Relaxed crystal structures

CaLaAgF6 (P3), relaxed in PBE0:
{"group": "P3", "cell": {"a": 6.257, "c": 3.733}, "sites": [["Ag", "1a", 0, 0, 0], ["Ca", "1b", "1/3", "2/3", 0.3049], ["La", "1c", "2/3", "1/3", 0.7916], ["F", "3d", 0.0848, 0.6816, 0.801], ["F", "3d", 0.3993, 0.0832, 0.2947]]}

Ca3La2Ag3InF18 (P3), relaxed in PBE0:
{"group": "P3", "cell": {"a": 6.22, "c": 10.856}, "sites": [["Ag", "1a", 0, 0, 0], ["Ag", "1a", 0, 0, 0.282], ["Ag", "1a", 0, 0, 0.6407], ["Ca", "1b", "1/3", "2/3", 0.0792], ["Ca", "1b", "1/3", "2/3", 0.3976], ["Ca", "1b", "1/3", "2/3", 0.7395], ["La", "1c", "2/3", "1/3", 0.5613], ["La", "1c", "2/3", "1/3", 0.9079], ["In", "1c", "2/3", "1/3", 0.2367], ["F", "3d", 0.0691, 0.665, 0.2363], ["F", "3d", 0.0859, 0.6828, 0.5653], ["F", "3d", 0.0856, 0.6847, 0.912], ["F", "3d", 0.3998, 0.0813, 0.7364], ["F", "3d", 0.4075, 0.0998, 0.3863], ["F", "3d", 0.4075, 0.1007, 0.086]]}

Ca3La2Ag3TiF18 (P1), relaxed in PBE0:
{"group": "P1", "cell": {"a": 10.705, "b": 6.393, "c": 6.207, "alpha": 122.03, "beta": 89.98, "gamma": 89.98}, "sites": [["Ag", "1a", 0.0096, 0, 0], ["Ag", "1a", 0.3965, 0.0123, -0.0086], ["Ag", "1a", 0.6732, 0.0148, -0.0103], ["Ca", "1a", 0.0721, 0.331, 0.6601], ["Ca", "1a", 0.4089, 0.3342, 0.6558], ["Ca", "1a", 0.7264, 0.3335, 0.6535], ["Ti", "1a", 0.5662, 0.7115, 0.3132], ["La", "1a", 0.2428, 0.661, 0.3285], ["La", "1a", 0.8891, 0.6618, 0.3278], ["F", "1a", 0.2466, 0.0837, 0.6873], ["F", "1a", 0.2462, 0.31, 0.3827], ["F", "1a", 0.2419, 0.5936, 0.9066], ["F", "1a", 0.066, 0.4, 0.0715], ["F", "1a", 0.0659, 0.9141, 0.3233], ["F", "1a", 0.0664, 0.6712, 0.5912], ["F", "1a", 0.5666, 0.0535, 0.6504], ["F", "1a", 0.5665, 0.2695, 0.3876], ["F", "1a", 0.5657, 0.6355, 0.9415], ["F", "1a", 0.4321, 0.4264, 0.09], ["F", "1a", 0.4111, 0.8995, 0.3013], ["F", "1a", 0.4326, 0.6852, 0.5614], ["F", "1a", 0.8893, 0.0832, 0.689], ["F", "1a", 0.8906, 0.3091, 0.3823], ["F", "1a", 0.8955, 0.5958, 0.9048], ["F", "1a", 0.7023, 0.4294, 0.0874], ["F", "1a", 0.7222, 0.9004, 0.3018], ["F", "1a", 0.7004, 0.6811, 0.5587]]}

Ca3La2Ag3GaF18 (P1), no spin, relaxed in PBE0:
{"group": "P1", "cell": {"a": 10.547, "b": 6.449, "c": 6.308, "alpha": 119.98, "beta": 87.44, "gamma": 92.39}, "sites": [["Ag", "1a", 0.0096, 0, 0], ["Ag", "1a", 0.433, 0.0064, -0.0483], ["Ag", "1a", 0.7061, 0.0377, 0.0089], ["Ca", "1a", 0.0987, 0.3438, 0.6737], ["Ca", "1a", 0.4383, 0.3303, 0.6409], ["Ca", "1a", 0.7549, 0.3456, 0.6697], ["Ga", "1a", 0.5761, 0.6788, 0.2365], ["La", "1a", 0.2632, 0.6762, 0.3275], ["La", "1a", 0.911, 0.6781, 0.3504], ["F", "1a", 0.277, 0.08, 0.6731], ["F", "1a", 0.2739, 0.3493, 0.4114], ["F", "1a", 0.2707, 0.6033, 0.9079], ["F", "1a", 0.0922, 0.4102, 0.0903], ["F", "1a", 0.0936, 0.9245, 0.326], ["F", "1a", 0.0868, 0.6873, 0.6025], ["F", "1a", 0.5862, 0.1472, 0.7406], ["F", "1a", 0.6077, 0.2862, 0.3954], ["F", "1a", 0.5891, 0.6358, 0.9151], ["F", "1a", 0.4405, 0.4368, 0.0829], ["F", "1a", 0.447, 0.9103, 0.2815], ["F", "1a", 0.4891, 0.6959, 0.5126], ["F", "1a", 0.917, 0.1002, 0.6827], ["F", "1a", 0.9159, 0.3086, 0.3792], ["F", "1a", 0.9269, 0.5931, 0.9311], ["F", "1a", 0.7145, 0.4621, 0.1314], ["F", "1a", 0.7179, 0.893, 0.3391], ["F", "1a", 0.7805, 0.7074, 0.6654]]}

Ca3La2Ag3SbF18 (P3), relaxed in r2SCAN:
{"group": "P3", "cell": {"a": 6.208, "c": 11.023}, "sites": [["Ag", "1a", 0, 0, 0], ["Ag", "1a", 0, 0, 0.2796], ["Ag", "1a", 0, 0, 0.5609], ["Ca", "1b", "1/3", "2/3", 0.1325], ["Ca", "1b", "1/3", "2/3", 0.466], ["Ca", "1b", "1/3", "2/3", 0.8043], ["La", "1c", "2/3", "1/3", 0.2902], ["La", "1c", "2/3", "1/3", 0.6317], ["Sb", "1c", "2/3", "1/3", 0.9495], ["F", "3d", 0.0772, 0.4093, 0.9648], ["F", "3d", 0.087, 0.4043, 0.6367], ["F", "3d", 0.0883, 0.4087, 0.3032], ["F", "3d", 0.3695, 0.3015, 0.1384], ["F", "3d", 0.3939, 0.3108, 0.4668], ["F", "3d", 0.4094, 0.3066, 0.8119]]}

Ca3La2Ag3CrF18 (P1), relaxed in r2SCAN:
{"group": "P1", "cell": {"a": 10.523, "b": 6.31, "c": 6.367, "alpha": 121.2, "beta": 92.19, "gamma": 89.79}, "sites": [["Ag", "1a", 0.0096, 0, 0], ["Ag", "1a", 0.4498, 0.0422, 0.0526], ["Ag", "1a", 0.7236, -0.0039, 0.0314], ["Ca", "1a", 0.1152, 0.3277, 0.6722], ["Ca", "1a", 0.4535, 0.3594, 0.7031], ["Ca", "1a", 0.7696, 0.3336, 0.6738], ["Cr", "1a", 0.5914, 0.76, 0.4393], ["La", "1a", 0.2787, 0.6656, 0.3481], ["La", "1a", 0.9275, 0.6519, 0.3301], ["F", "1a", 0.2897, 0.0916, 0.707], ["F", "1a", 0.2921, 0.3196, 0.4131], ["F", "1a", 0.288, 0.5989, 0.9388], ["F", "1a", 0.1039, 0.3907, 0.0827], ["F", "1a", 0.1079, 0.9119, 0.3235], ["F", "1a", 0.108, 0.6737, 0.6041], ["F", "1a", 0.6098, 0.0815, 0.7226], ["F", "1a", 0.5986, 0.2644, 0.4105], ["F", "1a", 0.6216, 0.6142, 0.8996], ["F", "1a", 0.4984, 0.4682, 0.1608], ["F", "1a", 0.4575, 0.9139, 0.354], ["F", "1a", 0.4641, 0.7104, 0.6231], ["F", "1a", 0.9404, 0.0748, 0.6704], ["F", "1a", 0.9328, 0.3086, 0.4109], ["F", "1a", 0.935, 0.6117, 0.9218], ["F", "1a", 0.7891, 0.3455, 0.0479], ["F", "1a", 0.7325, 0.8733, 0.3305], ["F", "1a", 0.7376, 0.6583, 0.5591]]}

Ca3La2Ag2ZrF18 (P3), no spin, relaxed in PBE0:
{"group": "P3", "cell": {"a": 6.187, "c": 10.911}, "sites": [["Ag", "1a", 0, 0, 0], ["Ag", "1a", 0, 0, 0.4321], ["Ca", "1b", "1/3", "2/3", 0.1729], ["Ca", "1b", "1/3", "2/3", 0.5175], ["Ca", "1b", "1/3", "2/3", 0.8438], ["La", "1c", "2/3", "1/3", 0.3348], ["La", "1c", "2/3", "1/3", 0.6817], ["Zr", "1c", "2/3", "1/3", 0.0095], ["F", "3d", 0.0617, 0.4095, 0.0102], ["F", "3d", 0.0809, 0.4141, 0.6852], ["F", "3d", 0.0838, 0.4018, 0.3332], ["F", "3d", 0.4024, 0.3208, 0.506], ["F", "3d", 0.4107, 0.2979, 0.87], ["F", "3d", 0.4107, 0.2995, 0.151]]}

Ca2La3Ag3MgF18 (P1), no spin, relaxed in PBE0:
{"group": "P1", "cell": {"a": 6.454, "b": 6.499, "c": 10.842, "alpha": 89.79, "beta": 90.07, "gamma": 123.34}, "sites": [["Ag", "1a", 0, 0, 0], ["Ag", "1a", 0.0446, -0.0217, 0.2703], ["Ag", "1a", -0.0082, -0.0057, 0.5469], ["Ca", "1a", 0.3383, 0.6552, 0.1038], ["Ca", "1a", 0.3387, 0.6497, 0.4119], ["La", "1a", 0.3353, 0.6657, 0.7587], ["La", "1a", 0.6631, 0.3348, 0.577], ["La", "1a", 0.6607, 0.3334, 0.9367], ["Mg", "1a", 0.7323, 0.2526, 0.2581], ["F", "1a", 0.0462, 0.6259, 0.2597], ["F", "1a", 0.2898, 0.3985, 0.2572], ["F", "1a", 0.6215, 0.904, 0.2578], ["F", "1a", 0.0961, 0.6798, 0.5812], ["F", "1a", 0.3076, 0.3906, 0.5887], ["F", "1a", 0.5835, 0.9165, 0.5864], ["F", "1a", 0.0948, 0.678, 0.9333], ["F", "1a", 0.3037, 0.3866, 0.9266], ["F", "1a", 0.5875, 0.9173, 0.9287], ["F", "1a", 0.4001, 0.0799, 0.7565], ["F", "1a", 0.9053, 0.3271, 0.7566], ["F", "1a", 0.6793, 0.5979, 0.7565], ["F", "1a", 0.4517, 0.1181, 0.392], ["F", "1a", 0.9149, 0.2946, 0.423], ["F", "1a", 0.7019, 0.6387, 0.4422], ["F", "1a", 0.4412, 0.1043, 0.1193], ["F", "1a", 0.9118, 0.3001, 0.0946], ["F", "1a", 0.6931, 0.6267, 0.0751]]}

Ca3La2Ag3NbF18 (Pm), relaxed in r2SCAN:
{"group": "Pm", "cell": {"a": 6.123, "b": 10.835, "c": 6.13, "beta": 117.75}, "sites": [["Ag", "1a", 0, 0, 0], ["Ag", "2c", 0.0015, 0.3461, 0.9781], ["Ca", "1b", 0.3197, 0.5, 0.6352], ["Ca", "2c", 0.3333, 0.1667, 0.6608], ["La", "2c", 0.6512, 0.3265, 0.2989], ["Nb", "1a", 0.7146, 0, 0.3698], ["F", "1a", 0.0766, 0, 0.6497], ["F", "1a", 0.3572, 0, 0.3798], ["F", "1a", 0.5617, 0, 0.9613], ["F", "1b", 0.3761, 0.5, 0.0528], ["F", "1b", 0.6757, 0.5, 0.5695], ["F", "1b", 0.9011, 0.5, 0.258], ["F", "2c", 0.0672, 0.3345, 0.6338], ["F", "2c", 0.3157, 0.3284, 0.3942], ["F", "2c", 0.3242, 0.1899, 0.0317], ["F", "2c", 0.5892, 0.3307, 0.8805], ["F", "2c", 0.698, 0.1511, 0.5939], ["F", "2c", 0.8983, 0.1473, 0.2797]]}

Ca3La2Ag3TiF18 (P1), relaxed in r2SCAN:
{"group": "P1", "cell": {"a": 10.672, "b": 6.327, "c": 6.145, "alpha": 121.88, "beta": 90.01, "gamma": 90.01}, "sites": [["Ag", "1a", 0.0096, 0, 0], ["Ag", "1a", 0.409, 0.0127, -0.0094], ["Ag", "1a", 0.6852, 0.0128, -0.0105], ["Ca", "1a", 0.064, 0.3302, 0.6588], ["Ca", "1a", 0.3997, 0.3348, 0.6536], ["Ca", "1a", 0.717, 0.335, 0.6536], ["Ti", "1a", 0.5581, 0.7103, 0.3136], ["La", "1a", 0.2351, 0.66, 0.3285], ["La", "1a", 0.881, 0.6605, 0.328], ["F", "1a", 0.2379, 0.0867, 0.693], ["F", "1a", 0.2361, 0.3023, 0.3777], ["F", "1a", 0.2331, 0.5988, 0.9044], ["F", "1a", 0.0574, 0.3989, 0.0691], ["F", "1a", 0.057, 0.9144, 0.3249], ["F", "1a", 0.0579, 0.6674, 0.5908], ["F", "1a", 0.5589, 0.0533, 0.6557], ["F", "1a", 0.5583, 0.2637, 0.3786], ["F", "1a", 0.5585, 0.6398, 0.9402], ["F", "1a", 0.425, 0.4263, 0.0861], ["F", "1a", 0.4032, 0.9024, 0.3044], ["F", "1a", 0.4259, 0.6779, 0.561], ["F", "1a", 0.8795, 0.0868, 0.6977], ["F", "1a", 0.8818, 0.3004, 0.3778], ["F", "1a", 0.8859, 0.6014, 0.9024], ["F", "1a", 0.6933, 0.4272, 0.0851], ["F", "1a", 0.7145, 0.9035, 0.3047], ["F", "1a", 0.6919, 0.6758, 0.5603]]}

Ca3La2Ag3RhF18 (P1), relaxed in PBE0:
{"group": "P1", "cell": {"a": 10.607, "b": 6.386, "c": 6.461, "alpha": 120.93, "beta": 92.53, "gamma": 89.6}, "sites": [["Ag", "1a", 0.0096, 0, 0], ["Ag", "1a", 0.4399, 0.0489, 0.062], ["Ag", "1a", 0.7122, -0.0023, 0.0381], ["Ca", "1a", 0.1006, 0.3213, 0.6686], ["Ca", "1a", 0.4391, 0.3625, 0.7025], ["Ca", "1a", 0.7574, 0.3427, 0.6829], ["Rh", "1a", 0.5741, 0.7688, 0.4493], ["La", "1a", 0.2615, 0.6652, 0.3469], ["La", "1a", 0.9122, 0.6509, 0.3312], ["F", "1a", 0.271, 0.0878, 0.6947], ["F", "1a", 0.2783, 0.3266, 0.4143], ["F", "1a", 0.273, 0.5862, 0.9399], ["F", "1a", 0.0873, 0.3949, 0.0852], ["F", "1a", 0.0932, 0.907, 0.3208], ["F", "1a", 0.0944, 0.6721, 0.5988], ["F", "1a", 0.6042, 0.0897, 0.7332], ["F", "1a", 0.5857, 0.2555, 0.4179], ["F", "1a", 0.6051, 0.613, 0.8913], ["F", "1a", 0.4876, 0.465, 0.1628], ["F", "1a", 0.4361, 0.9154, 0.356], ["F", "1a", 0.4421, 0.7154, 0.6273], ["F", "1a", 0.9275, 0.07, 0.6615], ["F", "1a", 0.9201, 0.3181, 0.4209], ["F", "1a", 0.9162, 0.6271, 0.9347], ["F", "1a", 0.786, 0.3366, 0.0444], ["F", "1a", 0.7173, 0.8614, 0.3212], ["F", "1a", 0.7248, 0.6546, 0.5588]]}

Ca3La2Ag3VF18 (Pm), relaxed in PBE0:
{"group": "Pm", "cell": {"a": 6.307, "b": 10.758, "c": 6.422, "beta": 118.43}, "sites": [["Ag", "1a", 0, 0, 0], ["Ag", "2c", 0.1107, 0.3534, 0.1496], ["Ca", "1b", 0.4538, 0.5, 0.8247], ["Ca", "2c", 0.4297, 0.1756, 0.8434], ["La", "2c", 0.7957, 0.326, 0.503], ["V", "1a", 0.7058, 0, 0.3733], ["F", "1a", 0.0378, 0, 0.5844], ["F", "1a", 0.4011, 0, 0.0853], ["F", "1a", 0.5967, 0, 0.8228], ["F", "1b", 0.0427, 0.5, 0.7639], ["F", "1b", 0.535, 0.5, 0.4811], ["F", "1b", 0.8507, 0.5, 0.2692], ["F", "2c", 0.0683, 0.2065, 0.841], ["F", "2c", 0.2032, 0.323, 0.5532], ["F", "2c", 0.4651, 0.344, 0.0953], ["F", "2c", 0.5805, 0.1362, 0.4843], ["F", "2c", 0.6881, 0.3318, 0.8256], ["F", "2c", 0.7849, 0.1472, 0.2285]]}

Ca3La2Ag3VF18 (Pm), relaxed in r2SCAN:
{"group": "Pm", "cell": {"a": 6.165, "b": 10.712, "c": 6.297, "beta": 119.01}, "sites": [["Ag", "1a", 0, 0, 0], ["Ag", "2c", 0.0492, 0.35, 0.0458], ["Ca", "1b", 0.3933, 0.5, 0.7255], ["Ca", "2c", 0.3697, 0.1672, 0.7256], ["La", "2c", 0.7283, 0.3251, 0.3972], ["V", "1a", 0.6618, 0, 0.2921], ["F", "1a", 0.0204, 0, 0.467], ["F", "1a", 0.362, 0, 0.9802], ["F", "1a", 0.591, 0, 0.7385], ["F", "1b", 0.4547, 0.5, 0.3691], ["F", "1b", 0.7737, 0.5, 0.1515], ["F", "1b", 0.9785, 0.5, 0.6654], ["F", "2c", 0.1447, 0.3255, 0.4516], ["F", "2c", 0.3923, 0.3375, 0.9808], ["F", "2c", 0.4909, 0.1341, 0.3695], ["F", "2c", 0.6319, 0.3298, 0.7282], ["F", "2c", 0.7361, 0.1488, 0.1397], ["F", "2c", 0.9965, 0.1914, 0.725]]}

Ca3La2YAg3F18 (P3), relaxed in PBE0:
{"group": "P3", "cell": {"a": 6.226, "c": 10.988}, "sites": [["Ag", "1a", 0, 0, 0], ["Ag", "1a", 0, 0, 0.2937], ["Ag", "1a", 0, 0, 0.6467], ["Ca", "1b", "1/3", "2/3", 0.0856], ["Ca", "1b", "1/3", "2/3", 0.4101], ["Ca", "1b", "1/3", "2/3", 0.7486], ["La", "1c", "2/3", "1/3", 0.573], ["La", "1c", "2/3", "1/3", 0.9145], ["Y", "1c", "2/3", "1/3", 0.2454], ["F", "3d", 0.0716, 0.6671, 0.2459], ["F", "3d", 0.0855, 0.6834, 0.9189], ["F", "3d", 0.0858, 0.6821, 0.5766], ["F", "3d", 0.3993, 0.0818, 0.7454], ["F", "3d", 0.404, 0.0944, 0.089], ["F", "3d", 0.4037, 0.0938, 0.4017]]}

Ca3La2Ag3ScF18 (P3), relaxed in PBE0:
{"group": "P3", "cell": {"a": 6.211, "c": 10.792}, "sites": [["Ag", "1a", 0, 0, 0], ["Ag", "1a", 0, 0, 0.2776], ["Ag", "1a", 0, 0, 0.6368], ["Ca", "1b", "1/3", "2/3", 0.0721], ["Ca", "1b", "1/3", "2/3", 0.3877], ["Ca", "1b", "1/3", "2/3", 0.7313], ["La", "1c", "2/3", "1/3", 0.5514], ["La", "1c", "2/3", "1/3", 0.9012], ["Sc", "1c", "2/3", "1/3", 0.2283], ["F", "3d", 0.0665, 0.6642, 0.2279], ["F", "3d", 0.086, 0.6839, 0.5554], ["F", "3d", 0.0856, 0.686, 0.9051], ["F", "3d", 0.4005, 0.0805, 0.728], ["F", "3d", 0.4114, 0.1052, 0.0814], ["F", "3d", 0.4124, 0.1051, 0.3738]]}

Ca3La2Ag3BiF18 (P3), relaxed in PBE0:
{"group": "P3", "cell": {"a": 6.252, "c": 11.077}, "sites": [["Ag", "1a", 0, 0, 0], ["Ag", "1a", 0, 0, 0.3119], ["Ag", "1a", 0, 0, 0.6528], ["Ca", "1b", "1/3", "2/3", 0.2096], ["Ca", "1b", "1/3", "2/3", 0.5443], ["Ca", "1b", "1/3", "2/3", 0.8795], ["La", "1c", "2/3", "1/3", 0.3799], ["La", "1c", "2/3", "1/3", 0.7171], ["Bi", "1c", "2/3", "1/3", 0.0473], ["F", "3d", 0.0797, 0.4061, 0.0462], ["F", "3d", 0.0852, 0.4045, 0.3768], ["F", "3d", 0.0853, 0.4048, 0.7137], ["F", "3d", 0.3973, 0.3102, 0.2101], ["F", "3d", 0.3979, 0.3109, 0.885], ["F", "3d", 0.3983, 0.3149, 0.5474]]}
